Relaxed point defects in Cs2SmYS4 (Pmma)

Each is one defect in a periodic cell, named by the atoms that it adds and removes. Nearby atoms may have rearranged, and its site needn't be the most stable one. Unless it was free, the lattice is the bulk crystal's, which may come from another functional.

S in place of one Y atom (Cs16S33Sm8Y7, charge -3), relaxed in r2SCAN:
64
Lattice="0 8.2587 -7.1529 0 -8.2587 -7.1529 -16.1216 0 0" pbc="T T T"
S -1.599 -0.278 -12.112
Cs -12.223 0.05 -11.922
S -6.565 -0.007 -11.891
Y -16.09 -2.036 -10.789
Y -8.062 -2.049 -10.73
Y -8.044 2.055 -10.733
Cs -3.861 0.072 -9.656
Cs -3.861 4.047 -9.655
S -14.649 -4.175 -9.638
S -9.5 -4.137 -9.573
S -9.528 0.002 -9.57
S -9.524 4.114 -9.574
Cs -3.934 -4.049 -9.504
S -14.396 -0.368 -9.484
S -14.394 4.487 -9.484
S -0.694 2.063 -9.209
Cs -12.136 -6.201 -8.505
S -1.486 -2.016 -8.455
Cs -12.272 2.059 -8.461
S -1.486 6.135 -8.454
S -6.536 -6.2 -8.397
S -1.531 -6.2 -8.418
S -6.57 -2.041 -8.397
S -6.573 6.157 -8.396
Cs -12.102 -2.265 -8.278
S -6.577 2.059 -8.347
Cs -12.102 6.383 -8.278
S -2.029 2.058 -7.636
Sm -16.102 0.042 -7.312
Sm -16.102 4.076 -7.312
Sm -8.02 -4.135 -7.154
Sm -8.077 -0.011 -7.154
Sm -8.079 4.126 -7.153
Sm -8.021 8.252 -7.153
Sm -16.108 -8.24 -7.136
Sm -16.108 -4.159 -7.136
S -14.505 -6.199 -6.236
Cs -3.951 -1.879 -6.067
Cs -3.952 5.997 -6.065
S -14.618 -2.057 -5.989
S -14.607 2.059 -5.978
S -14.617 6.176 -5.989
S -9.509 -6.199 -5.947
Cs -3.838 -6.201 -5.932
S -9.529 -2.099 -5.921
S -9.567 2.057 -5.935
S -9.53 6.214 -5.921
Cs -4.171 2.058 -5.521
S -1.6 -3.861 -4.961
Cs -12.224 -4.19 -4.77
Cs -12.168 -0.049 -4.808
Cs -12.168 4.167 -4.809
S -6.569 -4.136 -4.735
S -6.633 -0.024 -4.714
S -1.45 0.002 -4.725
S -6.635 4.14 -4.713
S -1.45 4.116 -4.726
Y -16.091 -2.105 -3.636
Y -8.062 -2.09 -3.578
Y -8.083 2.057 -3.57
Y -0.007 2.06 -3.619
S -14.65 0.035 -2.486
Cs -3.934 -0.09 -2.351
S -9.503 -0.005 -2.418

S in place of one Y atom (Cs16S33Sm8Y7, charge -5), relaxed in r2SCAN:
64
Lattice="0 8.2587 -7.1529 0 -8.2587 -7.1529 -16.1216 0 0" pbc="T T T"
S -1.628 -0.294 -12.116
S -6.597 0.007 -11.895
Cs -12.302 0.076 -11.915
Y -16.074 -2.101 -10.824
Y -8.077 -2.043 -10.731
Y -8.088 2.061 -10.725
Cs -3.879 0.047 -9.659
Cs -3.872 4.07 -9.659
S -14.673 -4.238 -9.622
S -9.488 -4.149 -9.584
S -9.557 -0.007 -9.571
S -9.551 4.136 -9.575
Cs -3.919 -4.025 -9.495
S -14.246 -0.715 -9.517
S -14.233 4.85 -9.516
S -15.639 2.072 -9.299
Cs -12.178 -6.193 -8.555
S -1.489 -2.028 -8.503
Cs -12.458 2.065 -8.53
S -1.487 6.151 -8.501
S -6.536 -6.196 -8.391
S -1.584 -6.195 -8.395
S -6.6 -2.039 -8.391
S -6.636 2.063 -8.362
S -6.6 6.163 -8.393
Cs -12.085 -2.42 -8.177
Cs -12.086 6.561 -8.169
S -2.231 2.054 -7.741
Sm -0.014 0.2 -7.502
Sm -0.009 3.931 -7.495
Sm -8.029 -4.134 -7.154
Sm -8.105 0.003 -7.155
Sm -8.106 4.122 -7.156
Sm -0.003 -4.122 -7.146
Sm -0.004 8.251 -7.146
S -14.516 -6.196 -6.285
Cs -3.888 -1.782 -6.117
Cs -3.892 5.91 -6.119
S -9.527 -6.196 -5.964
S -14.637 -2.049 -6.022
S -14.64 6.175 -6.021
Cs -3.812 -6.196 -5.893
S -9.529 -2.097 -5.914
S -14.587 2.061 -5.88
S -9.584 2.063 -5.919
S -9.528 6.222 -5.913
Cs -4.089 2.062 -5.367
S -1.626 -3.837 -4.964
Cs -12.301 -4.207 -4.766
Cs -12.247 -0.089 -4.793
Cs -12.246 4.213 -4.798
S -6.6 -4.139 -4.739
S -6.651 -0.035 -4.729
S -1.462 0.028 -4.733
S -1.465 4.096 -4.739
S -6.655 4.16 -4.727
Y -16.069 -2.034 -3.671
Y -8.076 -2.086 -3.58
Y -8.065 2.06 -3.588
Y -0.032 2.063 -3.643
S -14.674 0.108 -2.468
S -9.491 0.016 -2.429
Cs -3.918 -0.11 -2.343
Sm -8.029 0.001 -0.002

S in place of one Y atom (Cs16S33Sm8Y7, charge -2, atomic moments summing to 0.6 μB), loosely relaxed in r2SCAN:
64
Lattice="0 8.2587 -7.1529 0 -8.2587 -7.1529 -16.1216 0 0" pbc="T T T"
Sm -0.001 0.026 -14.251
S -1.607 -0.257 -12.047
S -6.579 0 -11.911
Cs -12.192 0.054 -11.924
Y -0.035 -2.048 -10.766
Y -8.07 -2.043 -10.745
Y -8.068 2.058 -10.749
Cs -3.983 -0.013 -9.659
Cs -3.982 4.131 -9.659
S -14.679 -4.138 -9.613
S -9.504 -4.13 -9.591
S -9.556 0.003 -9.582
S -9.556 4.114 -9.582
Cs -3.973 -4.092 -9.526
S -14.455 -0.308 -9.472
S -14.454 4.426 -9.471
S -0.201 2.058 -9.233
Cs -12.132 -6.2 -8.506
S -6.554 -6.2 -8.393
S -1.53 -6.2 -8.391
S -6.585 -2.055 -8.408
S -1.487 -2.009 -8.414
Cs -12.2 2.059 -8.4
S -6.57 2.059 -8.381
S -1.487 6.126 -8.414
S -6.584 6.173 -8.408
Cs -12.082 -2.221 -8.295
Cs -12.082 6.339 -8.296
S -1.86 2.059 -7.997
Sm -8.042 -4.137 -7.164
Sm -16.054 0.002 -7.195
Sm -8.083 -0.007 -7.176
Sm -16.054 4.115 -7.195
Sm -8.083 4.126 -7.176
Sm 0.001 -4.168 -7.099
S -14.513 -6.201 -6.206
Cs -3.998 -1.926 -6.057
Cs -3.999 6.044 -6.057
S -9.538 -6.2 -5.961
Cs -3.891 -6.201 -5.908
S -14.611 -2.063 -5.939
S -9.543 -2.083 -5.933
S -14.583 2.058 -5.89
S -9.565 2.059 -5.944
S -14.61 6.181 -5.939
S -9.545 6.201 -5.933
Cs -4.125 2.059 -5.769
S -1.606 -3.884 -4.894
Cs -12.193 -4.195 -4.771
S -6.58 -4.141 -4.758
Cs -12.128 -0.047 -4.769
Cs -12.129 4.165 -4.77
S -6.626 -0.015 -4.736
S -1.466 0.027 -4.743
S -6.626 4.133 -4.737
S -1.468 4.09 -4.744
Y -8.07 -2.097 -3.591
Y -0.034 -2.094 -3.612
Y -8.069 2.059 -3.584
Y -0.001 2.059 -3.572
S -14.679 -0.002 -2.459
S -9.504 -0.009 -2.437
Cs -3.972 -0.049 -2.372
Sm -8.043 -0.005 -0.01

Cs in place of one S atom (Cs17S31Sm8Y8, charge +1, atomic moments summing to 0.8 μB), relaxed in r2SCAN:
64
Lattice="0 8.2587 -7.1529 0 -8.2587 -7.1529 -16.1216 0 0" pbc="T T T"
Sm -16.066 0.001 -14.294
Cs -11.886 0 -12.12
S -6.584 0 -11.887
S -1.314 -0.001 -11.79
Y -0.27 -2.45 -10.981
Y -0.269 2.449 -10.981
Y -8.038 -2.073 -10.746
Y -8.038 2.073 -10.746
S -9.498 -4.14 -9.575
S -14.615 -4.028 -9.643
S -9.581 0 -9.575
Cs -4.001 -0.001 -9.583
S -14.614 4.026 -9.644
S -9.498 4.138 -9.575
Cs -4.011 -4.143 -9.51
Cs -14.552 -0.001 -9.526
Cs -4.011 4.142 -9.511
S -1.345 -1.948 -8.486
S -1.347 1.946 -8.488
Cs -12.098 -6.175 -8.369
S -6.559 -6.191 -8.366
S -6.565 -2.05 -8.404
S -6.57 2.049 -8.401
Cs -12.098 6.174 -8.368
S -6.556 6.191 -8.369
S -1.457 -6.173 -8.326
S -1.454 6.171 -8.324
Cs -11.851 -2.225 -8.247
Cs -11.854 2.223 -8.249
Sm -16.073 -4.052 -7.233
Sm -8.014 -4.124 -7.15
Sm -8.041 -0.004 -7.151
Sm -16.072 4.047 -7.234
Sm -8.014 4.13 -7.151
Sm -0.296 0 -6.715
Cs -4.024 -6.203 -5.956
S -14.624 -1.964 -5.972
Cs -4.099 -2.003 -6.014
S -14.622 1.962 -5.971
Cs -4.099 2.001 -6.015
Cs -4.025 6.201 -5.957
S -14.625 -6.162 -5.87
S -9.523 -6.171 -5.948
S -9.508 -2.066 -5.913
S -9.504 2.065 -5.917
S -14.628 6.161 -5.872
S -9.527 6.17 -5.944
S -1.604 -3.896 -4.863
S -1.604 3.894 -4.863
Cs -12.089 -4.095 -4.773
Cs -12.064 -0.001 -4.754
Cs -12.089 4.095 -4.772
S -6.557 -4.128 -4.731
S -6.58 0 -4.726
S -6.557 4.127 -4.731
S -1.605 -0.001 -4.469
Y -8.035 -2.059 -3.566
Y -8.035 2.058 -3.566
Y -16.086 -2.036 -3.491
Y -16.086 2.034 -3.491
S -14.578 -0.001 -2.394
S -9.519 0 -2.408
Cs -4.046 -0.001 -2.268
Sm -8.04 -0.003 -0.008

Cs in place of one S atom (Cs17S31Sm8Y8, charge +3), relaxed in r2SCAN:
64
Lattice="0 8.2587 -7.1529 0 -8.2587 -7.1529 -16.1216 0 0" pbc="T T T"
Sm -16.084 0.001 -14.258
Cs -11.804 0.001 -12.144
S -6.587 0 -11.886
S -1.329 -0.001 -11.776
Y -0.323 -2.444 -10.988
Y -0.32 2.441 -10.988
Y -8.038 -2.073 -10.742
Y -8.038 2.073 -10.742
S -14.663 -4.033 -9.661
S -14.662 4.032 -9.661
S -9.495 -4.141 -9.574
Cs -14.476 -0.004 -9.592
S -9.589 0 -9.579
Cs -4.082 0 -9.569
S -9.496 4.14 -9.574
Cs -4.081 -4.142 -9.511
Cs -4.08 4.141 -9.511
S -1.329 -1.945 -8.49
S -1.329 1.942 -8.492
Cs -12.007 -6.179 -8.368
S -6.552 -6.189 -8.368
S -6.57 -2.048 -8.401
S -6.572 2.047 -8.4
Cs -12.006 6.178 -8.367
S -6.551 6.188 -8.368
S -1.411 -6.164 -8.334
S -1.409 6.163 -8.332
Cs -11.787 -2.224 -8.244
Cs -11.789 2.221 -8.245
Sm -8.012 -4.125 -7.152
Sm -16.065 -4.04 -7.241
Sm -8.045 -0.002 -7.151
Sm -16.065 4.036 -7.241
Sm -8.012 4.126 -7.152
Sm -0.317 0 -6.735
Cs -4.1 -6.204 -5.959
Cs -4.174 -2.012 -6.003
S -14.652 -1.945 -5.983
S -14.651 1.944 -5.981
Cs -4.174 2.01 -6.004
Cs -4.101 6.203 -5.96
S -9.513 -6.169 -5.949
S -9.505 -2.067 -5.91
S -9.504 2.066 -5.911
S -9.514 6.169 -5.948
S -14.651 -6.157 -5.823
S -14.654 6.156 -5.824
S -1.576 -3.868 -4.878
S -1.577 3.866 -4.878
Cs -12.017 -4.1 -4.763
Cs -12.017 4.099 -4.762
S -6.559 -4.129 -4.73
Cs -12.011 -0.001 -4.746
S -6.585 0 -4.727
S -6.559 4.128 -4.73
S -1.577 -0.001 -4.479
Y -8.034 -2.058 -3.563
Y -8.034 2.057 -3.564
Y -16.068 -2.019 -3.48
Y -16.068 2.017 -3.48
S -14.596 -0.001 -2.364
S -9.518 0 -2.405
Cs -4.096 0 -2.288
Sm -8.029 -0.001 -0.013

Cs in place of one S atom (Cs17S31Sm8Y8, charge -1), loosely relaxed in r2SCAN:
64
Lattice="0 8.2587 -7.1529 0 -8.2587 -7.1529 -16.1216 0 0" pbc="T T T"
S -1.362 0.121 -11.965
S -6.593 0.01 -11.907
Cs -11.901 -0.122 -11.828
Y -16.094 -1.989 -10.811
Y -8.03 -2.063 -10.722
Y -8.059 2.065 -10.732
Y -0.297 2.062 -10.259
S -9.526 -4.108 -9.585
S -9.508 0 -9.562
S -14.65 0.101 -9.616
Cs -4.089 0.074 -9.624
S -14.65 4.023 -9.615
Cs -4.091 4.05 -9.625
S -9.512 4.124 -9.559
S -14.645 -4.088 -9.542
Cs -4.016 -4.145 -9.548
Cs -11.949 -6.196 -8.562
S -1.645 -1.852 -8.515
S -1.646 5.975 -8.515
S -6.556 -6.197 -8.382
S -6.53 -2.06 -8.368
Cs -12.138 -2.043 -8.365
S -6.556 2.062 -8.366
Cs -12.139 6.168 -8.364
S -6.528 6.185 -8.368
S -1.367 -6.198 -8.278
Cs -12.099 2.062 -8.338
S -1.69 2.063 -8.103
Sm -0.263 -3.753 -7.401
Sm -0.264 7.874 -7.401
Sm -8.043 -4.129 -7.173
Sm -16.102 0.028 -7.075
Sm -8.051 0.005 -7.148
Sm -16.102 4.097 -7.074
Sm -8.05 4.121 -7.148
S -9.608 -6.197 -5.95
Cs -3.992 -6.196 -5.99
S -14.575 -2.194 -5.981
S -14.576 6.318 -5.982
Cs -14.562 -6.201 -5.862
S -9.528 -2.066 -5.935
Cs -3.996 -2.047 -5.923
S -14.562 2.062 -5.877
S -9.557 2.063 -5.917
S -9.529 6.191 -5.936
Cs -3.996 6.171 -5.924
Cs -4.041 2.062 -5.808
S -1.36 -4.256 -4.812
S -6.591 -4.144 -4.757
Cs -12.126 -0.035 -4.775
Cs -12.126 4.161 -4.776
Cs -11.901 -4.013 -4.675
S -6.59 -0.009 -4.72
S -1.461 -0.019 -4.681
S -6.586 4.133 -4.722
S -1.463 4.143 -4.681
Y -16.093 -2.146 -3.657
Y -8.03 -2.076 -3.568
Y -16.071 2.062 -3.565
Y -8.054 2.064 -3.582
S -14.646 -0.045 -2.389
S -9.524 -0.025 -2.434
Cs -4.016 0.011 -2.397
Sm -8.043 -0.006 -0.02

Cs in place of one S atom (Cs17S31Sm8Y8, charge +2, atomic moments summing to 0.4 μB), relaxed in r2SCAN:
64
Lattice="0 8.2587 -7.1529 0 -8.2587 -7.1529 -16.1216 0 0" pbc="T T T"
Sm -16.074 0 -14.263
Cs -11.839 0 -12.133
S -6.581 0 -11.887
S -1.313 -0.001 -11.766
Y -0.294 -2.462 -10.981
Y -0.293 2.461 -10.981
Y -8.037 -2.072 -10.744
Y -8.037 2.072 -10.744
S -14.623 -4.035 -9.655
S -14.622 4.034 -9.655
S -9.495 -4.14 -9.575
Cs -14.528 -0.003 -9.578
S -9.583 0 -9.576
Cs -4.042 0 -9.571
S -9.496 4.139 -9.575
Cs -4.041 -4.144 -9.507
Cs -4.041 4.142 -9.507
S -1.325 -1.943 -8.486
S -1.325 1.941 -8.487
Cs -12.056 -6.175 -8.368
S -6.554 -6.188 -8.368
S -6.568 -2.048 -8.402
S -6.569 2.048 -8.401
Cs -12.056 6.175 -8.367
S -6.553 6.188 -8.369
S -1.424 -6.174 -8.33
Cs -11.825 2.219 -8.25
S -1.423 6.173 -8.329
Cs -11.823 -2.221 -8.25
Sm -8.013 -4.125 -7.15
Sm -16.073 -4.049 -7.237
Sm -16.073 4.046 -7.237
Sm -8.014 4.126 -7.15
Sm -8.045 -0.002 -7.149
Sm -0.297 0 -6.72
Cs -4.057 -6.205 -5.963
S -14.647 -1.958 -5.981
Cs -4.14 -2.007 -6.006
S -14.646 1.957 -5.98
Cs -4.14 2.006 -6.006
Cs -4.057 6.203 -5.963
S -9.517 -6.171 -5.948
S -9.509 -2.066 -5.913
S -9.508 2.065 -5.914
S -9.518 6.17 -5.947
S -14.639 -6.156 -5.845
S -14.641 6.155 -5.845
S -1.602 -3.88 -4.873
S -1.603 3.878 -4.873
Cs -12.057 -4.092 -4.775
Cs -12.057 4.091 -4.774
S -6.557 -4.129 -4.729
Cs -12.045 -0.001 -4.748
S -6.583 0 -4.726
S -6.557 4.128 -4.729
S -1.604 -0.001 -4.477
Y -8.035 -2.058 -3.566
Y -8.035 2.057 -3.566
Y -16.082 -2.03 -3.492
Y -16.082 2.028 -3.492
S -14.597 -0.001 -2.374
S -9.519 0 -2.406
Cs -4.066 -0.001 -2.277
Sm -8.033 -0.001 -0.011

Cs in place of one Sm atom (Cs17S32Sm7Y8, charge -2), relaxed in r2SCAN:
64
Lattice="0 8.2587 -7.1529 0 -8.2587 -7.1529 -16.1216 0 0" pbc="T T T"
Cs -12.165 -0.003 -11.924
S -6.59 -0.002 -11.877
S -1.595 -0.005 -11.517
Y -16.114 -2.075 -10.701
Y -8.074 -2.064 -10.729
Y -16.114 2.066 -10.703
Y -8.074 2.059 -10.729
S -9.522 -4.149 -9.562
Cs -4.041 -3.97 -9.623
S -9.55 -0.003 -9.571
Cs -4.04 3.964 -9.623
S -9.522 4.144 -9.561
S -14.626 -4.183 -9.534
S -14.599 -0.003 -9.543
S -14.629 4.176 -9.534
Cs -4.036 -0.004 -9.377
S -1.651 -5.912 -8.605
S -1.65 5.905 -8.607
S -6.553 -6.198 -8.385
Cs -12.134 -2.113 -8.374
S -6.604 -2.072 -8.368
Cs -12.133 2.106 -8.374
S -6.601 2.067 -8.371
S -6.556 6.194 -8.382
Cs -12.191 -6.25 -8.302
S -1.485 -2.071 -8.316
S -1.481 2.062 -8.314
Cs -12.191 6.245 -8.302
Sm -16.119 -4.169 -7.153
Sm -8.059 -4.154 -7.156
Sm -16.119 -0.008 -7.152
Sm -8.058 0 -7.156
Sm -8.059 4.145 -7.155
Sm -16.119 4.164 -7.15
Cs -16.116 8.255 -7.152
Cs -3.924 -6.252 -6.003
S -14.631 -2.071 -5.991
S -14.635 2.06 -5.992
Cs -3.924 6.245 -6.002
S -9.559 -6.198 -5.919
S -9.507 -2.071 -5.936
Cs -3.983 -2.111 -5.932
S -9.511 2.066 -5.933
Cs -3.984 2.105 -5.931
S -9.556 6.195 -5.922
S -14.464 -5.91 -5.699
S -14.463 5.904 -5.698
Cs -12.081 -0.003 -4.932
S -1.491 -4.183 -4.772
S -1.519 -0.001 -4.762
S -1.491 4.175 -4.77
S -6.599 -4.149 -4.747
Cs -12.076 -3.967 -4.683
S -6.571 -0.003 -4.737
Cs -12.077 3.961 -4.681
S -6.597 4.145 -4.747
Y -8.042 -2.064 -3.571
Y -0.004 -2.074 -3.609
Y -8.042 2.06 -3.572
Y -0.002 2.067 -3.605
S -14.522 -0.004 -2.79
S -9.53 -0.002 -2.433
Cs -3.951 -0.003 -2.382
Sm -8.059 0.001 -0.003

Cs in place of one Y atom (Cs17S32Sm8Y7, charge -2), loosely relaxed in r2SCAN:
64
Lattice="0 8.2587 -7.1529 0 -8.2587 -7.1529 -16.1216 0 0" pbc="T T T"
Sm -8.045 0.001 -14.303
S -1.658 -0.347 -12.119
Cs -12.181 0.041 -11.873
S -6.582 0.003 -11.89
Y -8.063 -2.051 -10.731
Y -0.001 -2.068 -10.73
Y -8.062 2.069 -10.73
Cs -0.009 2.062 -10.731
S -14.657 -4.153 -9.629
S -9.502 -4.125 -9.578
S -9.542 0.003 -9.571
Cs -3.946 0.04 -9.589
S -9.551 4.124 -9.564
Cs -3.946 4.086 -9.59
Cs -3.991 -4.089 -9.519
S -14.469 -0.34 -9.346
S -14.471 4.467 -9.348
Cs -12.07 -6.195 -8.545
S -6.557 -6.196 -8.381
S -1.522 -6.194 -8.382
S -6.587 -2.048 -8.392
S -1.513 -2.033 -8.418
Cs -12.187 2.063 -8.365
S -6.579 2.063 -8.365
S -6.587 6.176 -8.392
S -1.514 6.16 -8.421
Cs -12.085 -2.245 -8.257
Cs -12.083 6.372 -8.259
S -1.674 2.062 -7.948
Sm -16.119 -4.114 -7.172
Sm -8.08 0.001 -7.157
Sm -8.082 4.126 -7.157
Sm -8.044 -4.133 -7.15
Sm -0.003 -0.018 -7.134
Sm -0.006 4.143 -7.137
S -14.455 -6.196 -6.354
Cs -4.043 -1.882 -6.052
Cs -4.041 6.009 -6.052
S -9.546 -6.196 -5.942
Cs -3.941 -6.196 -5.943
S -14.61 -2.099 -5.889
S -9.538 -2.083 -5.917
S -14.602 2.065 -5.925
S -9.568 2.062 -5.927
S -14.613 6.224 -5.889
S -9.539 6.212 -5.916
Cs -4.056 2.063 -5.756
S -1.657 -3.785 -4.964
Cs -12.135 -0.043 -4.788
Cs -12.133 4.169 -4.788
Cs -12.181 -4.173 -4.719
S -6.573 -4.134 -4.743
S -6.631 -0.007 -4.722
S -1.473 0.019 -4.683
S -6.624 4.133 -4.728
S -1.467 4.106 -4.679
Y -8.063 -2.091 -3.577
Y -0.001 -2.06 -3.578
Y -8.063 2.068 -3.577
Y -0.001 2.058 -3.578
S -14.651 0.019 -2.472
S -9.495 -0.006 -2.432
Cs -3.99 -0.042 -2.366
Sm -16.12 -0.017 -0.021

Cs in place of one Y atom (Cs17S32Sm8Y7, charge -1, atomic moments summing to 0.6 μB), relaxed in r2SCAN:
64
Lattice="0 8.2587 -7.1529 0 -8.2587 -7.1529 -16.1216 0 0" pbc="T T T"
S -1.623 -0.336 -12.104
Cs -12.144 0.028 -11.889
S -6.577 0.005 -11.89
Y -8.063 -2.05 -10.732
Y -0.001 -2.1 -10.731
Y -8.063 2.068 -10.731
Cs -0.004 2.062 -10.731
S -14.643 -4.15 -9.63
S -9.503 -4.125 -9.58
S -9.547 0.005 -9.57
Cs -3.981 0.028 -9.572
S -9.553 4.122 -9.566
Cs -3.981 4.098 -9.572
Cs -4.012 -4.102 -9.518
S -14.504 -0.335 -9.358
S -14.504 4.461 -9.357
Cs -12.043 -6.195 -8.529
S -6.557 -6.196 -8.379
S -1.508 -6.196 -8.379
S -1.502 -2.051 -8.403
S -6.583 -2.047 -8.392
Cs -12.152 2.063 -8.358
S -6.58 2.063 -8.368
S -6.581 6.175 -8.392
S -1.503 6.177 -8.403
Cs -12.05 -2.221 -8.277
Cs -12.05 6.348 -8.278
S -1.677 2.063 -7.976
Sm -16.088 -4.131 -7.199
Sm -8.045 -4.132 -7.151
Sm -8.079 0 -7.154
Sm -8.08 4.127 -7.155
Sm -8.046 8.258 -7.151
Sm -0.037 -0.002 -7.11
Sm -0.038 4.128 -7.109
S -14.45 -6.196 -6.331
Cs -3.974 -6.196 -5.95
Cs -4.076 -1.909 -6.031
Cs -4.076 6.037 -6.031
S -9.546 -6.196 -5.941
S -14.623 -2.081 -5.905
S -9.544 -2.084 -5.917
S -14.617 2.063 -5.93
S -9.57 2.063 -5.93
S -14.622 6.207 -5.906
S -9.545 6.211 -5.917
Cs -4.083 2.063 -5.777
S -1.622 -3.796 -4.951
Cs -12.114 -0.03 -4.789
Cs -12.114 4.157 -4.789
Cs -12.144 -4.161 -4.736
S -6.571 -4.136 -4.741
S -6.625 -0.008 -4.722
S -1.482 0.019 -4.678
S -6.621 4.134 -4.726
S -1.483 4.108 -4.677
Y -8.064 -2.088 -3.578
Y -0.002 -2.032 -3.577
Y -8.063 2.066 -3.578
Y -0.001 2.063 -3.578
S -14.643 0.019 -2.477
S -9.5 -0.008 -2.431
Cs -4.012 -0.03 -2.365
Sm -16.088 -0.003 -0.045

Sm in place of one S atom (Cs16S31Sm9Y8, charge +1, atomic moments summing to 2 μB), relaxed in r2SCAN:
64
Lattice="0 8.2587 -7.1529 0 -8.2587 -7.1529 -16.1216 0 0" pbc="T T T"
Sm -0.019 0.001 -14.289
Cs -11.573 -0.001 -12.162
S -6.557 -0.001 -11.89
S -1.244 -0.001 -11.666
Sm -14.447 -0.001 -11.02
Y -0.336 -2.451 -10.664
Y -8.017 -2.078 -10.731
Y -8.017 2.075 -10.731
Y -0.337 2.449 -10.665
S -9.516 -4.121 -9.569
S -9.503 -0.001 -9.588
S -9.516 4.117 -9.569
S -14.7 -4.165 -9.533
Cs -4.086 -4.169 -9.498
Cs -4.041 -0.001 -9.537
S -14.7 4.163 -9.533
Cs -4.086 4.167 -9.499
S -6.555 -6.193 -8.385
S -6.557 -2.048 -8.386
S -6.561 2.043 -8.383
S -6.552 6.19 -8.388
Cs -12.072 -6.155 -8.322
S -1.501 -6.216 -8.341
Cs -12.044 -2.087 -8.314
S -1.542 -2.094 -8.288
Cs -12.044 2.085 -8.314
S -1.544 2.092 -8.29
Cs -12.071 6.152 -8.323
S -1.498 6.214 -8.338
Sm -8.027 -4.102 -7.159
Sm -8.026 4.105 -7.159
Sm -0.018 -4.152 -7.094
Sm -8.076 -0.005 -7.149
Sm -0.053 0.001 -7.082
Sm -0.018 4.145 -7.094
S -9.46 -6.151 -5.956
Cs -4.122 -1.992 -5.955
Cs -4.122 1.989 -5.954
S -9.463 6.147 -5.954
Cs -4.048 -6.207 -5.933
S -14.65 -2.053 -5.922
S -9.548 -2.071 -5.923
S -14.647 2.05 -5.919
S -9.543 2.067 -5.926
Cs -4.049 6.204 -5.933
S -14.687 -6.19 -5.788
S -14.689 6.189 -5.79
S -1.626 -3.916 -4.789
S -1.627 3.915 -4.788
Cs -12.082 -4.131 -4.73
S -6.565 -4.113 -4.729
Cs -12.073 -0.001 -4.749
S -6.625 -0.001 -4.72
S -1.484 -0.001 -4.726
Cs -12.082 4.129 -4.73
S -6.565 4.109 -4.728
Y -8.073 -2.065 -3.573
Y -8.073 2.062 -3.572
Y -0.002 -1.995 -3.547
Y -0.002 1.993 -3.547
S -14.628 -0.001 -2.356
S -9.547 -0.002 -2.384
Cs -4.045 -0.001 -2.405
Sm -7.988 -0.004 -0.028

Sm in place of one S atom (Cs16S31Sm9Y8, charge +3, atomic moments summing to 1.1 μB), loosely relaxed in r2SCAN:
64
Lattice="0 8.2587 -7.1529 0 -8.2587 -7.1529 -16.1216 0 0" pbc="T T T"
Sm -0.079 0.007 -14.278
Cs -11.786 0.002 -11.956
S -6.57 0.001 -11.866
S -1.517 0.045 -11.788
Y -0.29 -2.811 -10.885
Y -0.323 2.759 -10.895
Y -8.034 -2.075 -10.721
Y -8.035 2.074 -10.72
Sm -15.288 -0.022 -10.571
S -14.635 -4.261 -9.596
S -9.524 -4.13 -9.558
S -9.532 -0.001 -9.565
S -9.523 4.13 -9.556
S -14.655 4.234 -9.603
Cs -4.132 -4.138 -9.521
Cs -4.095 -0.002 -9.513
Cs -4.13 4.137 -9.518
S -1.12 -1.863 -8.569
S -1.156 1.872 -8.544
S -6.559 -6.184 -8.373
S -6.581 -2.052 -8.38
S -6.579 2.05 -8.381
S -6.555 6.184 -8.369
Cs -11.98 -6.2 -8.298
S -1.448 -6.139 -8.326
Cs -11.949 -2.104 -8.296
Cs -11.957 2.105 -8.297
S -1.453 6.147 -8.318
Cs -11.984 6.189 -8.3
Sm -16.046 -4.052 -7.204
Sm -16.063 4.046 -7.216
Sm -8.049 -4.121 -7.145
Sm -8.087 0.001 -7.135
Sm -8.046 4.119 -7.145
Sm -15.996 0.006 -6.876
Cs -4.148 -6.162 -5.968
Cs -4.203 -1.953 -6.024
Cs -4.203 1.949 -6.027
Cs -4.139 6.174 -5.955
S -9.513 -6.195 -5.92
S -14.563 -2.102 -5.851
S -9.546 -2.072 -5.909
S -9.547 2.072 -5.91
S -9.513 6.194 -5.922
S -14.566 2.109 -5.848
S -14.716 -6.292 -5.654
S -14.727 6.3 -5.64
S -1.641 -3.728 -4.958
S -1.649 3.718 -4.956
Cs -11.994 -4.149 -4.724
S -6.575 -4.108 -4.726
Cs -11.987 0.001 -4.7
S -6.616 -0.001 -4.715
S -1.471 -0.008 -4.697
Cs -11.988 4.147 -4.731
S -6.572 4.109 -4.727
Y -8.062 -2.062 -3.555
Y -8.062 2.062 -3.558
Y -16.088 -1.921 -3.5
Y -16.087 1.894 -3.502
S -9.528 -0.001 -2.378
Cs -4.089 0.001 -2.382
S -14.614 -0.008 -2.289
Sm -8.014 0 0.001
